Relaxed point defects in Sc2Tc3Si4 (P21/c)

Each is one defect in a periodic cell, named by the atoms that it adds and removes. Nearby atoms may have rearranged, and its site needn't be the most stable one. Unless it was free, the lattice is the bulk crystal's, which may come from another functional.

One interstitial He atom (HeSc4Si8Tc6), relaxed in r2SCAN with the lattice free:
19
Lattice="2.2034 0.0716 -6.2413 -0.0385 -6.6415 0.0635 -6.6231 -0.0387 0.0201" pbc="T T T"
He -0.79 -3.541 -6.184
Tc -4.407 0.003 -6.2
Sc 0.134 -1.975 -5.799
Si 1.719 -4.254 -5.413
Si -2.026 -0.306 -5.409
Tc -3.186 -2.305 -4.72
Tc -0.192 -5.766 -4.395
Si -1.271 -3.633 -3.891
Si -5.118 -0.975 -3.836
Sc -3.38 -5.507 -3.452
Tc -5.501 -3.355 -3.148
Sc -1.061 -1.141 -2.704
Si -3.107 -3.05 -2.36
Si -5.83 -5.834 -2.188
Tc -1.102 -4.363 -1.596
Tc -4.234 -1.076 -1.526
Si -6.275 -2.481 -0.802
Si -2.369 -6.246 -0.646
Sc -4.569 -4.549 -0.338

One interstitial B atom (BSc16Si32Tc24), relaxed in r2SCAN with the lattice free:
73
Lattice="4.455 -6.543 6.0671 -8.9006 -0.1628 -12.317 8.8078 -0.0905 -6.1411" pbc="T T T"
Si -0.837 -1.115 -16.237
Si 1.164 -3.236 -14.661
Tc 0.027 -1.233 -13.926
Tc 3.064 -4.436 -13.75
Si -1.955 -2.546 -13.158
Sc -4.455 -2.364 -11.991
Sc 2.168 -2.355 -12.021
Si -6.517 -0.466 -11.627
Si 0.156 -0.454 -11.597
Si 4.042 -4.355 -11.528
Tc 2.087 -5.781 -10.932
Tc -0.988 -2.442 -10.864
Si -3.001 -1.074 -10.135
Si 3.591 -1.036 -10.13
Si 0.909 -3.841 -10.022
Sc -1.191 -5.664 -9.69
Sc 5.463 -5.648 -9.708
Tc -3.355 -3.48 -9.317
Tc 3.232 -3.423 -9.291
Sc -5.548 -1.43 -9.013
Sc 1.115 -1.298 -8.934
Si 2.828 -5.777 -8.55
Si -0.978 -3.149 -8.518
Si 5.576 -3.047 -8.513
Tc -2.114 -1.14 -7.813
Tc 4.429 -1.057 -7.791
Tc 0.889 -4.344 -7.564
Tc 7.428 -4.188 -7.52
Si 6.434 -6.425 -7.233
Si -0.206 -6.429 -7.101
Si -4.119 -2.469 -7.042
Si 2.508 -2.467 -6.988
Sc -2.315 -4.529 -6.631
Sc 4.335 -4.533 -6.624
Tc 2.187 -6.703 -6.282
Sc -0.006 -2.279 -5.826
Sc 6.61 -2.214 -5.781
Si -2.065 -0.362 -5.451
Si 1.874 -4.285 -5.351
Si 8.496 -4.255 -5.365
Si 4.571 -0.357 -5.41
Tc 6.55 -5.704 -4.815
Tc -3.203 -2.355 -4.759
Tc -0.149 -5.687 -4.731
Tc 3.448 -2.359 -4.69
Si 1.411 -0.963 -3.95
Si 5.369 -3.756 -3.866
Si -1.299 -3.715 -3.854
Sc 3.333 -5.583 -3.562
Sc 9.86 -5.582 -3.53
Tc 1.075 -3.357 -3.124
Tc 7.691 -3.35 -3.132
Sc -1.101 -1.165 -2.773
Sc 5.546 -1.189 -2.772
B -1.148 -5.707 -2.694
Si 0.876 -5.735 -2.411
Si 7.247 -5.697 -2.423
Si 3.473 -3.049 -2.361
Tc 2.325 -1.05 -1.648
Tc 5.337 -4.257 -1.419
Si 4.254 -6.358 -0.964
Si 10.847 -6.337 -0.95
Si 0.329 -2.348 -0.845
Sc 8.749 -4.465 -0.466
Sc 2.185 -4.413 -0.434
Tc -0.01 -6.584 -0.299
Tc 6.634 -6.622 -0.126
Si 6.328 -4.203 0.789
Tc 4.328 -5.626 1.353
Tc 1.267 -2.292 1.45
Si 3.174 -3.72 2.272
Si 5.105 -5.632 3.75
Tc 4.464 -6.527 5.998

One interstitial C atom (CSc16Si32Tc24), relaxed in r2SCAN with the lattice free:
73
Lattice="4.4473 -6.5442 6.1103 -8.8892 -0.1142 -12.3471 8.8051 -0.0625 -6.1624" pbc="T T T"
Si -0.752 -1.095 -16.209
Si 1.168 -3.048 -14.756
Tc 3.093 -4.446 -13.976
Tc 0.02 -1.116 -13.812
Si -1.953 -2.499 -13.161
Sc -4.463 -2.292 -12.037
Sc 2.209 -2.272 -12.037
Si 3.973 -4.36 -11.644
Si -6.538 -0.391 -11.524
Si 0.153 -0.349 -11.525
Tc -1.007 -2.341 -10.859
Tc 2.01 -5.688 -10.704
Si 0.888 -3.658 -10.095
Si -3.034 -1.002 -10.116
Si 3.709 -1.038 -10.11
Sc 5.402 -5.522 -9.689
Sc -1.191 -5.575 -9.647
C 5.528 -1.047 -9.471
Tc -3.362 -3.39 -9.353
Tc 3.278 -3.391 -9.32
Sc -5.556 -1.171 -8.96
Sc 1.129 -1.169 -8.952
Si 5.596 -2.973 -8.596
Si -0.971 -3.086 -8.525
Si 2.954 -5.783 -8.447
Tc 0.923 -4.407 -7.751
Tc 7.501 -4.335 -7.787
Tc -2.103 -1.102 -7.81
Tc 4.447 -1.098 -7.574
Si -4.144 -2.488 -7.146
Si 2.457 -2.468 -7.055
Si -0.23 -6.382 -7.019
Si 6.412 -6.353 -7.05
Sc -2.299 -4.52 -6.639
Sc 4.38 -4.438 -6.608
Tc -4.441 -0.075 -6.31
Tc 2.162 -6.653 -6.215
Sc 0.023 -2.205 -5.823
Sc 6.64 -2.218 -5.79
Si 8.475 -4.28 -5.49
Si 1.848 -4.274 -5.434
Si -2.095 -0.338 -5.434
Si 4.556 -0.338 -5.283
Tc -3.186 -2.449 -4.935
Tc 3.479 -2.436 -4.838
Tc 6.608 -5.669 -4.667
Tc -0.152 -5.618 -4.677
Si -1.291 -3.625 -3.97
Si 5.364 -3.692 -3.864
Si 1.485 -0.98 -3.888
Sc 3.244 -5.477 -3.513
Sc 9.835 -5.431 -3.478
Tc 1.111 -3.323 -3.153
Tc 7.691 -3.293 -3.094
Sc -1.192 -1.086 -2.772
Sc 5.562 -1.149 -2.723
Si 0.73 -5.698 -2.361
Si 3.446 -2.924 -2.405
Si 7.321 -5.678 -2.287
Tc 2.248 -0.992 -1.502
Tc 5.326 -4.249 -1.442
Si 4.232 -6.309 -0.88
Si 0.265 -2.384 -0.936
Si 10.838 -6.264 -0.721
Sc 2.162 -4.408 -0.468
Sc 8.77 -4.41 -0.426
Tc 6.606 -6.589 -0.028
Tc 13.205 -6.605 -0.025
Si 6.294 -4.202 0.811
Tc 1.24 -2.357 1.306
Tc 4.264 -5.569 1.502
Si 3.132 -3.572 2.21
Si 5.17 -5.672 3.824

One interstitial Al atom (AlSc16Si32Tc24), relaxed in r2SCAN with the lattice free:
73
Lattice="-4.4838 -6.5542 -6.0619 -8.9315 0.1846 -12.3498 8.8593 0.1285 -6.1728" pbc="T T T"
Sc -3.53 -5.182 -21.85
Si -6.005 -5.399 -20.656
Tc -1.347 -4.084 -19.998
Si -9.137 -6.133 -19.201
Si -2.508 -6.059 -19.195
Sc -4.592 -4.155 -18.786
Tc -0.153 0.192 -18.548
Sc -2.298 -1.915 -18.146
Si -0.455 -4.005 -17.669
Si -7.133 -3.954 -17.648
Tc -9.144 -5.35 -16.87
Tc -5.597 -2.071 -16.899
Tc -2.475 -5.393 -16.85
Si -0.873 -0.675 -16.292
Si -3.584 -3.341 -16.204
Si -10.3 -3.371 -16.119
Sc -5.638 -5.187 -15.8
Sc 0.96 -5.303 -15.717
Tc -1.156 -3.096 -15.461
Tc -7.899 -3.073 -15.376
Sc -3.314 -0.923 -15.03
Si -8.186 -5.462 -14.585
Si -1.517 -5.498 -14.555
Si -5.403 -2.82 -14.575
Si 1.181 -2.816 -14.643
Tc 0.098 -0.746 -14.054
Tc 3.062 -4.191 -13.984
Tc -3.372 -4.021 -13.854
Tc -6.59 -0.876 -13.875
Si -8.657 -2.25 -13.166
Si -1.829 -2.177 -13.088
Si -4.578 -5.933 -12.956
Si 1.954 -6.069 -12.931
Sc -6.773 -4.254 -12.676
Sc -0.14 -4.299 -12.633
Tc -2.27 0.182 -12.346
Tc -2.289 -6.427 -12.218
Sc -4.436 -2.052 -11.98
Sc 1.954 -2.021 -11.87
Si 0.047 -0.179 -11.624
Si -6.572 -0.19 -11.531
Al 3.828 -4.161 -11.441
Si -2.672 -4.071 -11.445
Tc -7.682 -2.164 -10.85
Tc -1.107 -2.164 -10.696
Tc 5.531 -2.099 -10.673
Tc -4.662 -5.554 -10.507
Tc 1.885 -5.58 -10.491
Si -5.795 -3.489 -10.051
Si 3.534 -0.781 -10.096
Si -3.06 -0.72 -10.132
Si 0.824 -3.503 -9.941
Sc -1.255 -5.388 -9.501
Tc 3.192 -3.153 -9.113
Tc -3.368 -3.1 -8.992
Sc -5.582 -0.968 -8.937
Sc 1.076 -0.966 -8.829
Si 5.639 -2.901 -8.362
Si -3.732 -5.622 -8.26
Si -0.956 -2.896 -8.324
Tc -1.878 -0.535 -8.046
Tc 4.541 -0.823 -7.842
Tc 0.888 -4.307 -7.581
Si -4.64 -2.435 -6.917
Si 2.564 -2.247 -6.918
Si -2.441 -2.191 -6.678
Sc -2.264 -4.611 -6.346
Tc -4.448 0.014 -6.251
Sc 0.01 -2.061 -5.735
Si 4.525 -0.284 -5.409
Si -2.063 -0.199 -5.425
Si 1.392 -0.87 -3.824
Sc -1.173 -1.056 -2.681

One interstitial Ni atom (NiSc16Si32Tc24), relaxed in r2SCAN with the lattice free:
73
Lattice="-4.487 -6.566 -6.068 -8.9216 0.1366 -12.3216 8.8556 0.1211 -6.1632" pbc="T T T"
Sc -3.51 -5.222 -21.824
Si -5.971 -5.465 -20.591
Tc -1.307 -4.129 -19.941
Si -9.131 -6.143 -19.171
Si -2.461 -6.117 -19.17
Sc -4.548 -4.188 -18.738
Tc -0.094 0.208 -18.451
Tc -6.733 -6.4 -18.391
Sc -2.218 -1.952 -18.075
Si -7.089 -4.005 -17.608
Si -0.393 -4.044 -17.631
Tc -5.548 -2.105 -16.85
Tc -9.119 -5.382 -16.849
Tc -2.416 -5.391 -16.831
Si -3.547 -3.361 -16.169
Si -0.796 -0.727 -16.184
Si -10.279 -3.408 -16.108
Sc -5.61 -5.211 -15.759
Sc 1.02 -5.345 -15.708
Tc -7.879 -3.1 -15.354
Tc -1.113 -3.119 -15.421
Sc -3.311 -0.931 -15.011
Si -8.137 -5.508 -14.57
Si 1.239 -2.857 -14.606
Si -1.473 -5.514 -14.536
Si -5.387 -2.855 -14.537
Tc 3.148 -4.192 -13.867
Tc 0.096 -0.858 -13.876
Tc -3.34 -4.063 -13.836
Tc -6.56 -0.899 -13.838
Si -8.593 -2.283 -13.12
Si -1.89 -2.226 -13.084
Si 1.982 -6.105 -12.93
Si -4.563 -5.976 -12.943
Sc -6.731 -4.337 -12.64
Sc -0.118 -4.303 -12.61
Tc -2.257 -6.446 -12.196
Sc -4.436 -2.069 -11.95
Sc 2.12 -2.053 -11.875
Si -6.524 -0.211 -11.486
Si 0.135 -0.136 -11.54
Si -2.691 -4.106 -11.433
Si 3.926 -4.131 -11.414
Tc -7.644 -2.211 -10.818
Tc -0.979 -2.122 -10.764
Tc 5.469 -2.187 -10.587
Tc -4.692 -5.638 -10.496
Tc 1.992 -5.554 -10.509
Si -3.002 -0.753 -10.132
Si 3.57 -0.769 -10.06
Si -5.745 -3.538 -10.015
Si 0.872 -3.491 -9.928
Sc -1.222 -5.38 -9.517
Tc -3.348 -3.175 -9.175
Tc 3.245 -3.203 -9.102
Sc -5.495 -1.038 -8.87
Sc 1.119 -0.971 -8.803
Si -0.963 -2.886 -8.363
Si -3.701 -5.652 -8.286
Si 5.682 -2.909 -8.306
Tc -1.823 -0.549 -8.077
Tc 4.579 -0.82 -7.821
Tc 0.911 -4.283 -7.582
Si -4.355 -2.462 -6.885
Si 2.615 -2.257 -6.903
Ni -2.254 -2.233 -6.624
Sc -2.323 -4.545 -6.36
Tc -4.416 -0.009 -6.208
Sc 0.106 -2.075 -5.733
Si -2.057 -0.346 -5.4
Si 4.578 -0.277 -5.384
Si 1.427 -0.868 -3.806
Sc -1.13 -1.093 -2.666

One interstitial Cl atom (ClSc16Si32Tc24), relaxed in r2SCAN with the lattice free:
73
Lattice="4.4679 -6.5594 6.1289 -8.9854 -0.123 -12.3547 8.9427 -0.0123 -6.1967" pbc="T T T"
Si -0.84 -0.99 -16.29
Si 1.273 -3.15 -14.6
Tc 3.204 -4.478 -13.974
Tc 0.152 -1.141 -14.006
Si -1.899 -2.466 -13.243
Tc 4.414 -0.108 -12.348
Si -6.921 -1.191 -12.105
Sc -4.349 -2.258 -12.02
Sc 2.301 -2.27 -11.982
Si 4.17 -4.362 -11.691
Si 0.166 -0.366 -11.607
Tc 2.156 -5.676 -10.971
Tc -1.007 -2.395 -10.946
Si -2.927 -1.01 -10.058
Si 3.776 -0.995 -10.091
Si 0.959 -3.718 -10.032
Sc -1.137 -5.471 -9.721
Sc 5.271 -5.383 -9.534
Tc -3.381 -3.367 -9.314
Tc 3.312 -3.306 -9.323
Sc 1.154 -1.165 -8.935
Sc -5.54 -1.202 -8.829
Si 2.769 -5.659 -8.555
Si 5.708 -2.869 -8.586
Si -0.989 -3.004 -8.525
Tc -2.175 -1.07 -7.693
Tc 4.46 -0.987 -7.689
Tc 7.521 -4.262 -7.614
Tc 0.962 -4.158 -7.563
Si -0.067 -6.3 -7.117
Si 6.479 -6.34 -7.034
Si -4.133 -2.522 -7.048
Si 2.529 -2.333 -6.976
Sc 4.399 -4.439 -6.673
Sc -2.223 -4.604 -6.578
Tc 2.294 -6.657 -6.386
Sc -0.044 -2.238 -5.82
Sc 6.701 -2.196 -5.822
Si 8.522 -4.284 -5.377
Si 2.051 -4.085 -5.373
Si 4.664 -0.26 -5.384
Si -2.126 -0.354 -5.349
Tc -3.088 -2.526 -4.857
Tc 0.372 -5.592 -4.751
Tc 6.54 -5.595 -4.656
Tc 3.496 -2.229 -4.657
Tc 9.933 -2.485 -4.567
Cl -1.776 -6.213 -4.502
Si 1.417 -0.873 -4.007
Si 5.39 -3.616 -3.876
Si -1.216 -3.69 -3.775
Sc 3.286 -5.501 -3.473
Sc 9.973 -5.482 -3.487
Tc 1.106 -3.262 -2.998
Tc 7.719 -3.296 -3.043
Sc 5.648 -1.131 -2.785
Sc -1.07 -1.113 -2.747
Si 7.424 -5.668 -2.311
Si 0.706 -5.647 -2.3
Si 3.52 -2.988 -2.302
Tc 2.605 -0.805 -1.907
Tc 5.379 -4.318 -1.5
Si 10.93 -6.308 -0.915
Si 4.23 -6.32 -0.823
Si 0.251 -2.45 -0.831
Sc 2.134 -4.421 -0.364
Sc 8.869 -4.377 -0.381
Tc -0.075 -0.093 -0.163
Tc 6.647 -6.534 -0.029
Si 6.343 -4.177 0.786
Tc 4.248 -5.489 1.51
Si 3.122 -3.521 2.267
Si 5.275 -5.614 3.783

One interstitial Be atom (BeSc16Si32Tc24), relaxed in r2SCAN with the lattice free:
73
Lattice="-4.4823 -6.5417 -6.0564 -8.9203 0.1595 -12.3177 8.8362 0.124 -6.1481" pbc="T T T"
Sc -3.472 -5.193 -21.851
Si -5.942 -5.389 -20.583
Tc -1.286 -4.009 -20.017
Si -9.16 -6.017 -19.09
Si -2.454 -5.955 -19.078
Sc -4.423 -4.109 -18.807
Tc -0.102 0.256 -18.481
Tc -6.788 -6.275 -18.293
Tc -0.123 -6.335 -18.348
Sc -2.242 -1.881 -18.067
Be -8.822 -4.204 -17.893
Si -0.547 -3.985 -17.617
Si -6.789 -3.845 -17.632
Tc 0.986 -2.128 -16.85
Tc -5.464 -1.986 -16.821
Tc -2.489 -5.408 -16.654
Tc -9.337 -5.707 -16.52
Si -10.221 -3.421 -16.251
Si -3.577 -3.34 -16.088
Si -0.879 -0.667 -16.147
Sc 0.932 -5.236 -15.672
Sc -5.675 -5.29 -15.644
Tc -7.844 -3.152 -15.488
Tc -1.236 -3.065 -15.255
Sc -3.357 -0.865 -14.972
Si -5.451 -2.794 -14.523
Si 1.194 -2.809 -14.505
Si -8.165 -5.551 -14.425
Si -1.517 -5.474 -14.426
Tc -6.54 -0.718 -14.034
Tc 0.088 -0.764 -13.874
Tc 3.179 -4.084 -13.822
Tc -3.56 -4.12 -13.709
Si -8.537 -2.22 -13.103
Si -4.684 -6.098 -13.014
Si 2.002 -6.045 -12.956
Si -1.93 -2.152 -13.047
Sc -6.784 -4.24 -12.575
Sc -0.096 -4.215 -12.577
Tc -2.256 -6.405 -12.2
Sc -4.469 -2.016 -11.885
Sc 2.192 -1.982 -11.919
Si -6.64 -0.334 -11.588
Si 0.111 -0.106 -11.523
Si 3.958 -4.076 -11.448
Si -2.602 -4.033 -11.401
Tc -4.645 -5.412 -10.673
Tc -1.057 -2.083 -10.721
Tc 1.993 -5.49 -10.515
Si -5.827 -3.456 -9.986
Si 0.887 -3.422 -10
Si -3.064 -0.818 -9.967
Si 3.618 -0.748 -10.047
Sc -1.168 -5.366 -9.518
Tc -3.348 -3.207 -9.174
Tc 3.323 -3.151 -9.199
Sc -5.601 -1.069 -8.781
Sc 1.145 -0.979 -8.842
Si -3.709 -5.584 -8.375
Si -0.956 -2.899 -8.41
Si 5.729 -2.847 -8.444
Tc 4.606 -0.812 -7.812
Tc 1.006 -4.145 -7.657
Tc -2.096 -0.927 -7.684
Si -4.122 -2.32 -6.928
Si 2.651 -2.207 -6.944
Sc -2.333 -4.388 -6.469
Sc 0.05 -1.951 -5.853
Si -2.078 -0.187 -5.356
Si 4.602 -0.223 -5.411
Tc -3.201 -2.195 -4.646
Si 1.418 -0.827 -3.932
Sc -1.049 -1.095 -2.706

One interstitial P atom (PSc16Si32Tc24), relaxed in r2SCAN with the lattice free:
73
Lattice="-4.4529 -6.5183 -6.0476 -8.8918 0.2187 -12.3428 8.8627 0.1232 -6.2007" pbc="T T T"
Sc -3.415 -5.117 -21.918
Si -5.861 -5.338 -20.626
Si -9.074 -6.005 -19.135
Si -2.372 -5.903 -19.133
Sc -4.318 -4.054 -18.872
Tc -0.044 0.324 -18.538
Tc -0.057 -6.283 -18.412
Tc -6.7 -6.279 -18.342
Sc -2.18 -1.803 -18.138
P -8.826 -3.874 -17.887
Si -6.617 -3.88 -17.661
Si -0.488 -3.93 -17.672
Tc 1.082 -2.066 -16.918
Tc -5.435 -1.938 -16.883
Tc -2.426 -5.37 -16.699
Tc -9.236 -5.605 -16.59
Si -10.269 -3.309 -16.177
Si -3.511 -3.285 -16.207
Si -0.814 -0.631 -16.204
Sc 0.996 -5.186 -15.718
Sc -5.567 -5.286 -15.631
Tc -7.845 -3.104 -15.633
Tc -1.144 -3.022 -15.345
Sc -3.301 -0.84 -15.043
Si -5.375 -2.756 -14.594
Si 1.268 -2.773 -14.568
Si -8.112 -5.502 -14.457
Si -1.435 -5.433 -14.481
Tc -6.513 -0.726 -14.039
Tc -10.045 -4.057 -13.87
Tc -3.442 -4.039 -13.89
Tc 3.261 -4.043 -13.872
Tc 0.145 -0.74 -13.924
Si -8.52 -2.152 -13.116
Si -1.896 -2.148 -13.108
Si 2.063 -5.98 -12.964
Si -4.612 -5.906 -12.967
Sc -6.753 -4.158 -12.619
Sc -0.056 -4.18 -12.608
Tc -2.218 -6.357 -12.234
Sc 2.242 -1.952 -11.971
Sc -4.447 -2.007 -11.926
Si -6.603 -0.273 -11.603
Si 0.164 -0.093 -11.571
Si 3.981 -4.054 -11.487
Si -2.661 -4.043 -11.478
Tc -1 -2.076 -10.782
Tc -4.656 -5.479 -10.536
Tc 2.035 -5.49 -10.511
Si 3.638 -0.729 -10.081
Si -5.786 -3.438 -10.014
Si 0.931 -3.409 -10.028
Si -3.017 -0.796 -10.027
Sc -1.168 -5.339 -9.565
Tc -3.321 -3.162 -9.225
Tc 3.343 -3.127 -9.218
Sc -5.56 -1.047 -8.794
Sc 1.171 -0.946 -8.846
Si -0.93 -2.86 -8.47
Si 5.742 -2.822 -8.441
Si -3.656 -5.579 -8.328
Tc 4.638 -0.78 -7.845
Tc 1.039 -4.192 -7.667
Tc -2.071 -0.862 -7.734
Si 2.676 -2.195 -6.963
Si -4.083 -2.287 -6.928
Sc -2.294 -4.342 -6.467
Sc -0.022 -1.757 -5.894
Si 4.612 -0.222 -5.44
Si -2.117 -0.148 -5.375
Tc -3.223 -2.173 -4.61
Si 1.418 -0.849 -3.923
Sc -1.074 -1.044 -2.705
